Relaxed point defects in BaTi5O11 (P21/c)

Each is one defect in a periodic cell, named by the atoms that it adds and removes. Nearby atoms may have rearranged, and its site needn't be the most stable one. Unless it was free, the lattice is the bulk crystal's, which may come from another functional.

One interstitial P atom (Ba8O88PTi40, charge -1), loosely relaxed in r2SCAN:
137
Lattice="-6.4271 0 7.5809 -8.662 0 -7.5859 0 -14.092 0" pbc="T T T"
Ti -9.434 -2.265 -6.422
O -8.156 -0.943 -6.394
Ti -8.055 -9.539 -6.137
Ba -9.894 -12.914 -5.846
O -7.882 -5.758 -5.848
O -6.569 -10.69 -5.731
Ti -6.434 -7.179 -5.518
O -10.691 -1.429 -5.044
O -9.268 -10.442 -4.759
O -8.809 -3.178 -4.831
O -7.468 -13.034 -4.605
O -7.549 -8.43 -4.451
O -5.945 -1.189 -4.41
Ti -7.622 -4.555 -4.331
Ti -6.21 -11.828 -4.173
O -6.06 -5.839 -3.987
P -11.113 -4.096 -3.917
O -10.18 -8.29 -3.595
Ti -10.006 -2.066 -3.392
O -10.241 -12.918 -3.158
Ti -8.626 -9.489 -3.235
O -8.793 -5.564 -3.164
O -8.628 -0.973 -2.924
O -7.121 -10.689 -2.842
O -6.912 -3.688 -2.805
O -5.484 -12.648 -2.575
Ti -5.177 -4.782 -2.621
O -3.872 -6.082 -2.509
Ti -12.876 -4.802 -2.538
Ti -3.724 -11.669 -2.364
Ti -11.25 -11.656 -2.34
O -11.522 -6.218 -2.273
O -3.544 -1.275 -2.105
O -2.246 -10.48 -1.958
Ba -13.149 -8.277 -1.994
Ba -5.584 -8.22 -2.02
Ti -9.904 -6.925 -2.008
O -11.035 -1.184 -2.012
O -9.787 -10.462 -1.947
Ti -2.064 -13.991 -1.755
O -9.539 -3.281 -1.77
Ti -9.564 -13.929 -1.7
O -8.319 -8.34 -1.718
Ba -6.262 -1.17 -1.73
Ti -8.176 -4.562 -1.46
O -7.995 -13.047 -1.226
Ti -6.675 -11.778 -1.18
O -13.986 -5.643 -1.152
O -6.393 -5.61 -1.224
O -12.471 -10.724 -0.973
O -4.922 -10.706 -0.983
O -4.735 -3.669 -0.958
O -12.255 -3.689 -0.912
O -3.13 -8.124 -0.788
O -10.73 -12.69 -0.654
O -3.198 -12.723 -0.682
O -10.674 -8.17 -0.747
O -1.611 -5.91 -0.724
O -9.161 -5.858 -0.641
Ti -3.244 -2.445 -0.555
Ti -10.768 -2.457 -0.519
Ti -1.883 -9.359 -0.411
Ti -9.375 -9.337 -0.383
O -9.236 -1.184 -0.151
O -1.717 -1.182 -0.241
O -7.571 -10.526 -0.04
O -15.017 -3.539 0.003
O -7.46 -3.562 0.05
O -13.352 -12.861 0.192
O -5.81 -12.845 0.188
Ti -5.681 -4.779 0.348
Ti -13.189 -4.797 0.4
Ti -4.282 -11.652 0.53
Ti -11.82 -11.632 0.546
O -13.518 -8.221 0.639
O -5.954 -8.218 0.624
O -4.342 -1.405 0.638
O -11.863 -1.374 0.681
O -11.95 -6.036 0.814
O -4.42 -6.001 0.81
O -2.502 -3.373 0.874
O -10.321 -10.47 0.967
O -2.783 -10.483 0.956
O -10.124 -3.37 0.983
O -1.142 -8.576 1.203
O -8.697 -8.512 1.236
Ti -8.342 -2.28 1.183
O -7.041 -1.011 1.291
Ti -6.926 -9.508 1.457
Ba -1.892 -6.177 1.699
O -6.79 -5.787 1.69
Ti -12.974 -0.136 1.749
Ba -8.779 -12.941 1.756
O -5.446 -10.686 1.845
Ti -5.43 -0.134 1.776
O -12.755 -3.683 1.933
Ti -5.288 -7.178 2.045
Ba -9.537 -5.901 2.001
O -5.286 -3.675 1.953
O -11.531 -12.823 2.071
O -3.974 -12.81 2.068
Ti -3.82 -2.522 2.254
Ti -11.357 -2.477 2.356
O -11.256 -8.082 2.508
O -3.698 -8.102 2.461
Ti -9.938 -9.356 2.591
Ti -2.38 -9.385 2.617
O -9.591 -1.453 2.571
O -8.152 -10.447 2.811
O -7.957 -3.404 2.823
O -6.349 -13.014 2.981
O -6.422 -8.448 3.124
O -4.815 -1.127 3.126
Ti -6.535 -4.661 3.217
Ti -5.075 -11.824 3.401
O -5.009 -5.883 3.616
O -10.805 -10.623 3.743
O -3.259 -10.622 3.754
O -10.694 -3.505 3.837
O -9.053 -8.304 3.988
O -3.647 -3.019 4.165
Ti -8.884 -2.263 4.154
Ti -7.491 -9.546 4.323
O -9.157 -12.936 4.395
O -7.631 -5.707 4.381
O -7.6 -1.067 4.578
O -5.999 -10.703 4.741
O -5.927 -3.741 4.791
O -4.352 -12.652 5.007
Ti -8.684 -6.967 5.462
O -8.522 -3.412 5.705
O -7.21 -8.361 5.846
Ba -5.15 -1.188 5.766
Ti -7.071 -4.55 6.14
O -6.891 -13.089 6.265
Ti -5.566 -11.836 6.4
O -6.458 -10.567 7.535

One interstitial P atom (Ba8O88PTi40, charge +1), loosely relaxed in r2SCAN:
137
Lattice="-6.4271 0 7.5809 -8.662 0 -7.5859 0 -14.092 0" pbc="T T T"
O -8.72 -3.589 -7.499
Ti -9.55 -2.221 -6.403
O -8.164 -1.017 -6.307
Ti -8.043 -9.468 -6.156
Ba -9.908 -12.9 -5.863
O -6.601 -10.675 -5.754
O -7.846 -5.793 -5.821
O -6.427 -3.601 -5.56
Ti -6.446 -7.195 -5.478
O -10.698 -1.423 -5.015
O -9.247 -10.415 -4.783
O -9.08 -3.404 -4.729
O -7.483 -13.016 -4.593
O -7.507 -8.399 -4.478
Ti -7.562 -4.601 -4.359
O -5.966 -1.154 -4.345
Ti -6.194 -11.809 -4.192
O -6.029 -5.815 -3.974
O -4.409 -10.61 -3.845
O -4.27 -3.522 -3.736
O -11.785 -3.437 -3.688
O -10.129 -8.261 -3.642
Ti -9.965 -2.297 -3.432
O -10.274 -12.878 -3.199
Ti -8.627 -9.595 -3.225
O -8.644 -5.684 -3.035
O -8.734 -1.04 -2.99
O -7.117 -10.673 -2.842
O -6.947 -3.647 -2.767
O -5.512 -12.63 -2.578
O -11.355 -6.098 -2.601
Ti -5.144 -4.77 -2.571
Ti -11.336 -11.625 -2.361
Ti -3.744 -11.635 -2.359
O -3.836 -6.042 -2.445
Ti -9.799 -7.039 -2.255
Ti -12.477 -4.615 -2.19
Ba -13.174 -8.154 -2.086
O -3.568 -1.302 -2.077
O -11.109 -1.199 -2.098
O -2.266 -10.474 -1.954
O -9.804 -10.441 -1.978
Ba -5.577 -8.215 -2.034
Ti -2.241 -6.957 -1.919
Ti -2.141 -13.996 -1.815
Ti -9.616 -13.906 -1.823
O -9.592 -3.359 -1.841
O -8.325 -8.32 -1.738
Ba -6.309 -1.137 -1.71
Ti -8.096 -4.511 -1.515
O -8.039 -13.067 -1.289
Ti -6.71 -11.796 -1.179
O -13.901 -5.552 -1.169
O -6.417 -5.611 -1.209
O -12.504 -10.702 -0.996
O -4.953 -10.713 -0.983
O -10.694 -8.096 -0.874
O -4.759 -3.652 -0.94
O -3.14 -8.149 -0.767
O -12.624 -3.147 -0.804
O -10.769 -12.695 -0.693
O -3.243 -12.724 -0.697
O -1.579 -5.896 -0.579
Ti -10.87 -2.243 -0.598
O -9.489 -5.73 -0.503
Ti -3.292 -2.445 -0.536
Ti -1.848 -9.377 -0.393
Ti -9.441 -9.284 -0.389
P -10.868 -5.005 -0.189
O -9.257 -1.269 -0.155
O -1.718 -1.221 -0.22
O -7.621 -10.535 -0.062
O -7.493 -3.601 0.063
O -13.402 -12.865 0.194
O -5.851 -12.86 0.195
Ti -5.693 -4.804 0.39
Ti -13.482 -4.493 0.397
Ti -4.313 -11.66 0.514
Ti -11.86 -11.633 0.51
O -13.448 -8.165 0.62
O -5.982 -8.231 0.597
O -10.359 -3.74 0.748
O -4.342 -1.364 0.654
O -4.411 -6.018 0.772
O -11.693 -5.838 0.849
O -11.792 -1.3 0.805
O -10.373 -10.431 0.93
O -2.79 -10.485 0.954
O -2.622 -3.356 1
O -8.727 -8.492 1.207
O -1.157 -8.516 1.207
Ti -8.263 -2.302 1.213
O -7.025 -1.038 1.301
Ti -6.959 -9.51 1.418
Ba -8.799 -12.965 1.725
O -6.752 -5.784 1.719
O -5.476 -10.689 1.823
Ti -13.026 -0.083 1.751
Ti -5.381 -0.137 1.772
Ti -5.304 -7.176 2.02
O -5.241 -3.672 1.956
O -11.551 -12.792 2.062
O -3.997 -12.819 2.061
Ba -2.019 -5.851 2.051
Ba -9.311 -5.989 2.431
Ti -3.768 -2.509 2.405
Ti -11.422 -2.395 2.418
Ti -2.404 -9.365 2.546
O -11.239 -8.053 2.503
O -3.694 -8.101 2.461
O -9.616 -1.603 2.491
Ti -9.958 -9.357 2.582
O -8.186 -10.439 2.797
O -7.925 -3.436 2.836
O -6.351 -13.041 2.982
O -6.447 -8.446 3.102
O -4.796 -1.178 3.166
Ti -6.243 -4.665 3.302
Ti -5.129 -11.795 3.383
O -4.927 -5.935 3.556
O -3.268 -10.597 3.733
O -9.072 -8.295 4.003
Ti -8.87 -2.388 4.154
Ti -7.545 -9.495 4.29
O -9.206 -12.936 4.376
O -7.516 -5.691 4.506
O -7.675 -1.071 4.541
O -6.038 -10.69 4.73
O -5.774 -3.687 4.812
O -4.39 -12.621 4.997
O -8.516 -3.427 5.745
Ba -5.271 -1.089 5.742
O -7.224 -8.345 5.867
Ti -7.035 -4.623 6.069
O -6.963 -13.05 6.259
Ti -5.639 -11.799 6.366
O -6.477 -10.516 7.528

One interstitial P atom (Ba8O88PTi40, charge +3), loosely relaxed in r2SCAN:
137
Lattice="-6.4271 0 7.5809 -8.662 0 -7.5859 0 -14.092 0" pbc="T T T"
Ti -9.457 -2.271 -6.415
O -8.132 -1.027 -6.307
Ti -8.124 -9.563 -6.159
O -7.9 -5.746 -5.873
Ba -9.921 -12.947 -5.839
O -6.615 -10.68 -5.754
Ti -6.714 -7.168 -5.431
O -10.652 -1.455 -5.018
O -9.313 -10.443 -4.763
O -9.002 -3.391 -4.752
O -7.48 -13.048 -4.602
O -7.564 -8.437 -4.406
Ti -7.491 -4.503 -4.379
O -5.912 -1.201 -4.416
Ti -6.245 -11.801 -4.208
O -6.012 -5.883 -4.039
O -4.455 -10.552 -3.841
O -11.751 -3.498 -3.758
O -10.188 -8.292 -3.566
Ti -9.942 -2.291 -3.387
O -10.303 -12.916 -3.181
Ti -8.698 -9.602 -3.215
O -8.619 -5.697 -3.19
O -8.712 -1.043 -2.991
O -7.178 -10.709 -2.837
O -6.886 -3.685 -2.822
O -5.518 -12.634 -2.584
Ti -12.602 -4.771 -2.606
Ti -5.127 -4.75 -2.571
O -11.331 -6.066 -2.48
O -3.814 -6.015 -2.465
Ti -11.358 -11.673 -2.36
Ti -3.785 -11.618 -2.365
Ti -9.641 -6.889 -2.206
Ba -13.172 -8.212 -2.062
O -11.06 -1.303 -2.072
O -3.52 -1.27 -2.066
Ba -5.609 -8.211 -1.975
O -9.867 -10.456 -1.923
O -2.309 -10.432 -1.944
Ti -2.233 -6.923 -1.918
O -9.564 -3.414 -1.851
Ti -9.649 -13.963 -1.786
Ti -2.104 -13.933 -1.779
O -8.389 -8.371 -1.705
Ba -6.284 -1.171 -1.747
Ti -8.119 -4.594 -1.438
O -8.059 -13.068 -1.288
O -13.904 -5.593 -1.259
Ti -6.704 -11.856 -1.208
O -6.35 -5.593 -1.226
O -12.525 -10.712 -0.974
O -4.976 -10.713 -0.98
O -4.704 -3.648 -0.963
O -12.225 -3.686 -0.939
O -3.16 -8.089 -0.761
O -10.802 -12.736 -0.693
O -3.237 -12.699 -0.682
O -9.11 -5.909 -0.704
O -10.775 -8.07 -0.599
O -1.575 -5.854 -0.582
Ti -10.733 -2.436 -0.509
Ti -3.217 -2.432 -0.521
Ti -9.235 -9.547 -0.335
Ti -1.928 -9.356 -0.333
O -9.217 -1.235 -0.202
O -1.663 -1.229 -0.206
O -0.125 -10.536 -0.052
O -7.62 -10.534 -0.044
O -14.939 -3.582 0.038
O -7.443 -3.577 0.05
O -13.405 -12.864 0.195
O -5.848 -12.872 0.192
Ti -13.328 -4.667 0.276
Ti -5.652 -4.76 0.37
Ti -11.851 -11.653 0.518
Ti -4.318 -11.663 0.515
O -13.671 -8.194 0.643
O -5.96 -8.197 0.64
O -12.054 -6.192 0.608
P -10.776 -7.128 0.663
O -11.835 -1.397 0.675
O -4.274 -1.369 0.681
O -4.401 -6.002 0.79
O -10.319 -10.519 0.925
O -2.854 -10.446 0.971
O -10.079 -3.387 0.988
O -2.542 -3.37 0.969
O -8.716 -8.537 1.203
O -1.223 -8.518 1.245
Ti -8.314 -2.29 1.18
O -7.009 -1.02 1.27
Ti -6.913 -9.459 1.518
Ba -8.793 -12.961 1.739
O -5.509 -10.687 1.844
O -6.712 -5.713 1.757
Ti -12.98 -0.135 1.78
Ti -5.431 -0.136 1.785
O -12.74 -3.708 1.904
O -5.202 -3.622 1.924
O -11.285 -8.068 1.955
Ti -5.307 -7.123 2.035
Ba -1.982 -5.855 2.043
O -11.559 -12.807 2.07
O -4.013 -12.8 2.072
Ti -11.282 -2.445 2.349
Ti -3.711 -2.419 2.359
O -3.739 -8.053 2.543
Ba -9.284 -5.625 2.491
Ti -9.863 -9.377 2.634
Ti -2.447 -9.328 2.621
O -9.566 -1.456 2.568
O -8.218 -10.422 2.835
O -7.849 -3.335 2.862
O -6.361 -13.049 2.984
O -6.485 -8.414 3.124
Ti -6.283 -4.471 3.237
O -4.764 -1.174 3.179
Ti -5.122 -11.81 3.388
O -4.849 -5.784 3.583
O -3.313 -10.607 3.758
O -10.664 -3.501 3.837
O -9.179 -8.27 3.967
Ti -8.835 -2.233 4.189
O -9.19 -12.89 4.402
Ti -7.536 -9.532 4.39
O -7.468 -5.648 4.508
O -7.599 -1.002 4.585
O -6.063 -10.68 4.735
O -5.735 -3.633 4.792
O -4.419 -12.636 5.011
O -8.453 -3.382 5.728
Ba -5.16 -1.141 5.844
O -7.258 -8.327 5.857
Ti -7.035 -4.601 6.056
O -6.944 -13.058 6.298
Ti -5.617 -11.819 6.416

One interstitial P atom (Ba8O88PTi40, charge +5), loosely relaxed in r2SCAN:
137
Lattice="-6.4271 0 7.5809 -8.662 0 -7.5859 0 -14.092 0" pbc="T T T"
O -8.61 -3.509 -7.493
Ti -9.454 -2.252 -6.349
O -8.149 -0.986 -6.253
Ba -9.691 -12.776 -6.091
Ti -8.135 -9.405 -6.142
O -7.856 -5.739 -5.837
O -6.594 -10.639 -5.66
Ti -6.365 -7.167 -5.538
O -10.78 -1.249 -4.871
O -9.255 -10.387 -4.754
O -9.043 -3.241 -4.663
O -7.437 -13.034 -4.543
O -7.517 -8.403 -4.446
O -5.879 -1.145 -4.403
Ti -7.522 -4.606 -4.28
Ti -6.198 -11.827 -4.053
O -6.031 -5.796 -3.961
O -4.376 -10.616 -3.799
O -11.717 -3.505 -3.754
O -10.55 -12.843 -3.664
O -4.257 -3.468 -3.725
Ti -11.831 -0.046 -3.683
O -10.141 -8.269 -3.559
Ti -10.056 -2.353 -3.353
Ti -8.585 -9.442 -3.267
O -8.678 -5.599 -3.102
O -7.114 -10.71 -2.757
O -6.904 -3.641 -2.783
O -9.012 -0.722 -2.659
Ti -12.682 -4.774 -2.578
Ti -5.115 -4.734 -2.562
O -5.466 -12.656 -2.524
O -11.376 -6.034 -2.45
O -3.825 -6.024 -2.477
Ti -11.13 -11.597 -2.41
Ti -3.695 -11.603 -2.316
O -11.456 -1.291 -2.281
Ba -13.088 -8.233 -2.02
Ba -5.566 -8.184 -2.014
Ti -9.772 -6.916 -1.991
O -3.52 -1.283 -2.02
O -9.724 -10.502 -1.947
O -2.234 -10.456 -1.912
Ti -2.082 -13.957 -1.76
O -9.602 -3.251 -1.804
Ba -6.203 -1.203 -1.767
O -8.311 -8.321 -1.695
Ti -8.113 -4.568 -1.422
P -9.224 -14.024 -1.345
O -13.902 -5.565 -1.187
O -6.39 -5.567 -1.197
O -7.936 -13.201 -1.139
O -10.402 -13.064 -1.112
Ti -6.61 -11.745 -1.117
O -12.358 -10.89 -1.048
O -4.929 -10.758 -0.906
O -4.695 -3.654 -0.915
O -12.271 -3.622 -0.935
O -10.657 -8.122 -0.778
O -3.148 -8.105 -0.779
O -3.154 -12.714 -0.626
O -1.588 -5.869 -0.584
O -9.136 -5.835 -0.611
Ti -3.206 -2.45 -0.505
Ti -10.916 -2.39 -0.53
Ti -9.392 -9.33 -0.37
Ti -1.892 -9.31 -0.386
O -1.673 -1.212 -0.161
O -9.304 -1.023 -0.227
O -15.048 -10.56 -0.035
O -7.57 -10.57 -0.013
O -7.489 -3.545 0.07
O -13.339 -12.851 0.223
O -5.753 -12.914 0.252
Ti -13.193 -4.78 0.44
Ti -5.666 -4.79 0.402
Ti -4.185 -11.693 0.607
O -13.451 -8.206 0.639
O -5.929 -8.244 0.644
Ti -11.962 -11.473 0.729
O -4.338 -1.417 0.724
O -11.895 -1.335 0.658
O -11.913 -5.974 0.831
O -4.388 -5.983 0.813
O -10.331 -10.486 0.948
O -10.133 -3.271 0.912
O -2.764 -10.46 0.989
O -2.567 -3.311 1.09
O -8.682 -8.534 1.236
O -1.145 -8.484 1.219
Ti -8.326 -2.372 1.312
O -7.068 -1.029 1.298
Ti -6.937 -9.509 1.479
O -6.735 -5.783 1.744
Ti -5.518 -0.109 1.703
Ba -8.812 -12.917 1.85
Ti -12.965 -0.083 1.789
O -5.424 -10.725 1.851
Ti -5.263 -7.188 2.02
Ba -9.485 -5.903 2.041
O -12.804 -3.619 1.964
O -5.301 -3.635 1.986
O -11.528 -12.766 2.051
Ba -1.945 -5.886 2.083
O -3.913 -12.886 2.166
Ti -3.874 -2.542 2.325
Ti -11.338 -2.454 2.372
O -11.217 -8.07 2.515
O -3.67 -8.048 2.503
Ti -9.902 -9.344 2.636
O -9.565 -1.472 2.592
Ti -2.387 -9.339 2.657
O -7.937 -3.413 2.845
O -8.132 -10.432 2.852
O -6.347 -13.036 2.969
O -6.389 -8.457 3.143
Ti -6.441 -4.683 3.323
O -4.715 -1.097 3.253
Ti -5.149 -11.759 3.399
O -4.891 -5.823 3.613
O -3.302 -10.537 3.812
O -9.023 -8.287 4.013
Ti -8.879 -2.282 4.217
Ti -7.491 -9.467 4.342
O -9.171 -12.918 4.444
O -7.535 -5.676 4.503
O -7.627 -1.044 4.586
O -5.964 -10.738 4.787
O -5.795 -3.687 4.787
O -4.291 -12.849 4.902
Ti -8.667 -6.912 5.598
O -8.462 -3.388 5.785
O -7.204 -8.328 5.895
Ba -5.409 -1.317 6.067
Ti -6.997 -4.602 6.188
O -6.877 -13.079 6.276
Ti -5.552 -11.827 6.401

One interstitial P atom (Ba8O88PTi40, charge +2, atomic moments summing to 0.9 μB), loosely relaxed in r2SCAN:
137
Lattice="-6.4271 0 7.5809 -8.662 0 -7.5859 0 -14.092 0" pbc="T T T"
O -8.711 -3.58 -7.508
Ti -9.557 -2.22 -6.402
O -8.167 -1.017 -6.302
Ti -8.045 -9.476 -6.159
Ba -9.916 -12.894 -5.868
O -6.599 -10.675 -5.752
O -7.833 -5.779 -5.834
O -6.445 -3.593 -5.563
Ti -6.446 -7.215 -5.47
O -10.698 -1.432 -5.011
O -9.245 -10.416 -4.784
O -9.08 -3.415 -4.724
O -7.482 -13.015 -4.59
O -7.503 -8.395 -4.475
Ti -7.566 -4.61 -4.347
O -5.966 -1.154 -4.347
Ti -6.184 -11.802 -4.19
O -6.031 -5.809 -3.973
O -4.41 -10.609 -3.847
O -4.281 -3.522 -3.734
O -11.789 -3.436 -3.684
O -10.121 -8.271 -3.647
Ti -9.963 -2.305 -3.428
O -10.273 -12.869 -3.209
Ti -8.629 -9.608 -3.218
O -8.629 -5.68 -3.028
O -8.734 -1.049 -2.983
O -7.114 -10.673 -2.841
O -6.96 -3.65 -2.763
O -11.343 -6.111 -2.65
O -5.511 -12.626 -2.578
Ti -5.139 -4.773 -2.568
Ti -11.346 -11.623 -2.359
Ti -3.743 -11.635 -2.355
O -3.838 -6.042 -2.443
Ti -9.8 -7.056 -2.263
Ti -12.482 -4.642 -2.244
Ba -13.177 -8.163 -2.076
O -3.568 -1.303 -2.074
O -11.104 -1.188 -2.084
O -2.267 -10.473 -1.953
O -9.805 -10.444 -1.975
Ba -5.58 -8.219 -2.024
Ti -2.244 -6.969 -1.917
Ti -2.14 -13.99 -1.813
Ti -9.612 -13.889 -1.842
O -9.628 -3.375 -1.836
O -8.323 -8.325 -1.741
Ba -6.306 -1.127 -1.708
Ti -8.1 -4.509 -1.505
O -8.038 -13.063 -1.291
Ti -6.709 -11.793 -1.177
O -6.429 -5.606 -1.204
O -13.876 -5.547 -1.169
O -12.505 -10.707 -0.992
O -4.954 -10.712 -0.981
O -10.691 -8.091 -0.884
O -4.756 -3.658 -0.941
O -3.14 -8.146 -0.762
O -12.576 -3.186 -0.844
O -10.769 -12.696 -0.698
O -3.243 -12.724 -0.696
O -1.569 -5.898 -0.585
Ti -10.85 -2.197 -0.57
O -9.472 -5.743 -0.502
Ti -3.3 -2.441 -0.528
Ti -1.848 -9.382 -0.391
Ti -9.436 -9.284 -0.388
P -10.858 -5.021 -0.207
O -1.718 -1.224 -0.215
O -7.621 -10.528 -0.063
O -9.25 -1.27 -0.149
O -7.497 -3.589 0.053
O -13.403 -12.868 0.2
O -5.852 -12.86 0.198
Ti -5.687 -4.812 0.394
Ti -13.496 -4.487 0.397
Ti -4.315 -11.659 0.515
Ti -11.856 -11.637 0.512
O -13.452 -8.164 0.624
O -5.977 -8.226 0.607
O -10.363 -3.742 0.718
O -4.339 -1.368 0.663
O -4.411 -6.021 0.773
O -11.7 -5.829 0.832
O -11.794 -1.3 0.802
O -10.373 -10.428 0.93
O -2.792 -10.485 0.955
O -2.619 -3.357 0.999
O -8.728 -8.491 1.206
O -1.158 -8.521 1.208
Ti -8.25 -2.306 1.232
O -7.022 -1.038 1.307
Ti -6.959 -9.507 1.419
Ba -8.799 -12.958 1.726
O -6.748 -5.781 1.723
O -5.479 -10.687 1.825
Ti -13.046 -0.068 1.758
Ti -5.386 -0.122 1.784
Ti -5.301 -7.182 2.032
Ba -2.016 -5.862 2.032
O -5.243 -3.665 1.953
O -11.552 -12.793 2.065
O -3.999 -12.816 2.063
Ba -9.311 -5.992 2.427
Ti -3.778 -2.503 2.399
Ti -11.434 -2.398 2.425
Ti -2.405 -9.368 2.545
O -3.694 -8.099 2.469
O -11.235 -8.044 2.488
O -9.621 -1.611 2.486
Ti -9.954 -9.36 2.582
O -8.189 -10.433 2.797
O -7.926 -3.434 2.841
O -6.351 -13.039 2.986
O -6.447 -8.44 3.107
O -4.792 -1.175 3.169
Ti -6.247 -4.658 3.298
Ti -5.128 -11.786 3.385
O -4.916 -5.914 3.567
O -3.273 -10.598 3.734
O -9.075 -8.293 4.005
Ti -8.879 -2.374 4.157
Ti -7.544 -9.494 4.293
O -9.204 -12.935 4.379
O -7.513 -5.688 4.504
O -7.678 -1.071 4.541
O -6.042 -10.691 4.733
O -5.776 -3.687 4.811
O -4.391 -12.621 4.998
O -8.517 -3.428 5.743
Ba -5.269 -1.1 5.747
O -7.226 -8.346 5.868
Ti -7.056 -4.62 6.054
O -6.963 -13.054 6.263
Ti -5.64 -11.805 6.366
O -6.478 -10.516 7.526

One interstitial P atom (Ba8O88PTi40, charge +4, atomic moments summing to 0.9 μB), loosely relaxed in r2SCAN:
137
Lattice="-6.4271 0 7.5809 -8.662 0 -7.5859 0 -14.092 0" pbc="T T T"
O -8.621 -3.519 -7.488
Ti -9.465 -2.249 -6.288
O -8.148 -0.995 -6.246
Ba -9.674 -12.776 -6.089
Ti -8.131 -9.409 -6.148
O -7.855 -5.744 -5.832
O -6.591 -10.645 -5.655
Ti -6.37 -7.156 -5.518
O -10.749 -1.253 -4.937
O -9.253 -10.387 -4.754
O -9.048 -3.29 -4.672
O -7.433 -13.045 -4.539
O -7.51 -8.404 -4.435
O -5.868 -1.151 -4.4
Ti -7.551 -4.569 -4.287
Ti -6.202 -11.846 -4.057
O -6.028 -5.797 -3.967
O -4.365 -10.618 -3.795
O -11.744 -3.484 -3.751
O -10.552 -12.822 -3.657
Ti -11.816 -0.055 -3.711
O -10.136 -8.266 -3.56
Ti -8.581 -9.447 -3.265
Ti -10.116 -2.286 -3.344
O -8.671 -5.613 -3.096
O -7.111 -10.715 -2.755
O -6.903 -3.642 -2.786
O -9.042 -0.688 -2.652
Ti -12.686 -4.774 -2.579
Ti -5.122 -4.736 -2.584
O -5.463 -12.661 -2.518
O -11.374 -6.029 -2.459
O -3.823 -6.027 -2.479
Ti -11.14 -11.59 -2.412
Ti -3.691 -11.61 -2.314
O -11.486 -1.296 -2.213
Ba -13.087 -8.232 -2.014
Ba -5.564 -8.181 -2.014
Ti -9.763 -6.91 -1.996
O -3.528 -1.285 -2.026
O -9.725 -10.497 -1.946
O -2.228 -10.459 -1.909
O -9.554 -3.261 -1.795
Ba -6.21 -1.206 -1.772
Ti -2.078 -13.972 -1.744
O -8.308 -8.322 -1.692
Ti -8.134 -4.556 -1.428
P -9.23 -14.001 -1.33
O -13.903 -5.573 -1.19
O -6.381 -5.574 -1.204
O -7.937 -13.187 -1.133
O -10.407 -13.04 -1.092
Ti -6.601 -11.74 -1.115
O -12.357 -10.869 -1.034
O -4.924 -10.759 -0.902
O -4.698 -3.653 -0.922
O -12.268 -3.641 -0.936
O -10.656 -8.122 -0.779
O -3.145 -8.109 -0.778
O -3.15 -12.718 -0.62
O -1.588 -5.869 -0.584
O -9.139 -5.838 -0.608
Ti -10.906 -2.385 -0.621
Ti -3.193 -2.452 -0.512
Ti -9.393 -9.326 -0.369
Ti -1.886 -9.311 -0.385
O -1.679 -1.216 -0.177
O -9.306 -1.006 -0.223
O -15.038 -10.557 -0.034
O -7.566 -10.567 -0.011
O -7.471 -3.555 0.077
O -13.332 -12.855 0.222
O -5.751 -12.915 0.255
Ti -13.196 -4.784 0.439
Ti -5.676 -4.786 0.377
Ti -4.182 -11.7 0.617
O -13.45 -8.203 0.648
O -5.927 -8.243 0.642
Ti -11.96 -11.474 0.729
O -4.347 -1.419 0.718
O -11.889 -1.344 0.674
O -11.916 -5.978 0.832
O -4.39 -5.977 0.815
O -10.114 -3.254 0.911
O -10.328 -10.488 0.952
O -2.76 -10.46 0.992
O -2.58 -3.325 1.082
O -8.682 -8.532 1.238
O -1.142 -8.481 1.219
Ti -8.35 -2.39 1.304
O -7.074 -1.031 1.296
Ti -6.93 -9.509 1.482
O -6.739 -5.787 1.744
Ti -5.531 -0.123 1.698
Ti -12.936 -0.113 1.774
Ba -8.808 -12.922 1.86
O -5.423 -10.725 1.853
Ti -5.261 -7.176 2.014
Ba -9.492 -5.895 2.039
O -12.808 -3.623 1.961
O -5.316 -3.638 1.984
O -11.524 -12.771 2.054
Ba -1.941 -5.875 2.083
O -3.908 -12.884 2.169
Ti -3.892 -2.556 2.304
Ti -11.329 -2.455 2.331
O -11.215 -8.07 2.519
O -3.665 -8.039 2.5
Ti -9.901 -9.343 2.639
O -9.561 -1.46 2.599
Ti -2.385 -9.33 2.658
O -7.945 -3.419 2.842
O -8.128 -10.434 2.852
O -6.346 -13.042 2.973
O -6.386 -8.456 3.143
Ti -6.453 -4.691 3.323
O -4.708 -1.105 3.251
Ti -5.144 -11.772 3.406
O -4.895 -5.823 3.611
O -3.305 -10.517 3.816
O -10.683 -3.473 3.842
O -9.023 -8.289 4.015
Ti -8.888 -2.28 4.208
Ti -7.487 -9.468 4.343
O -9.168 -12.924 4.452
O -7.541 -5.683 4.497
O -7.628 -1.05 4.59
O -5.969 -10.733 4.784
O -5.804 -3.69 4.791
O -4.298 -12.816 4.924
Ti -8.667 -6.907 5.597
O -8.469 -3.393 5.778
O -7.201 -8.328 5.895
Ba -5.414 -1.327 6.085
Ti -6.993 -4.589 6.202
O -6.873 -13.081 6.279
Ti -5.532 -11.841 6.385
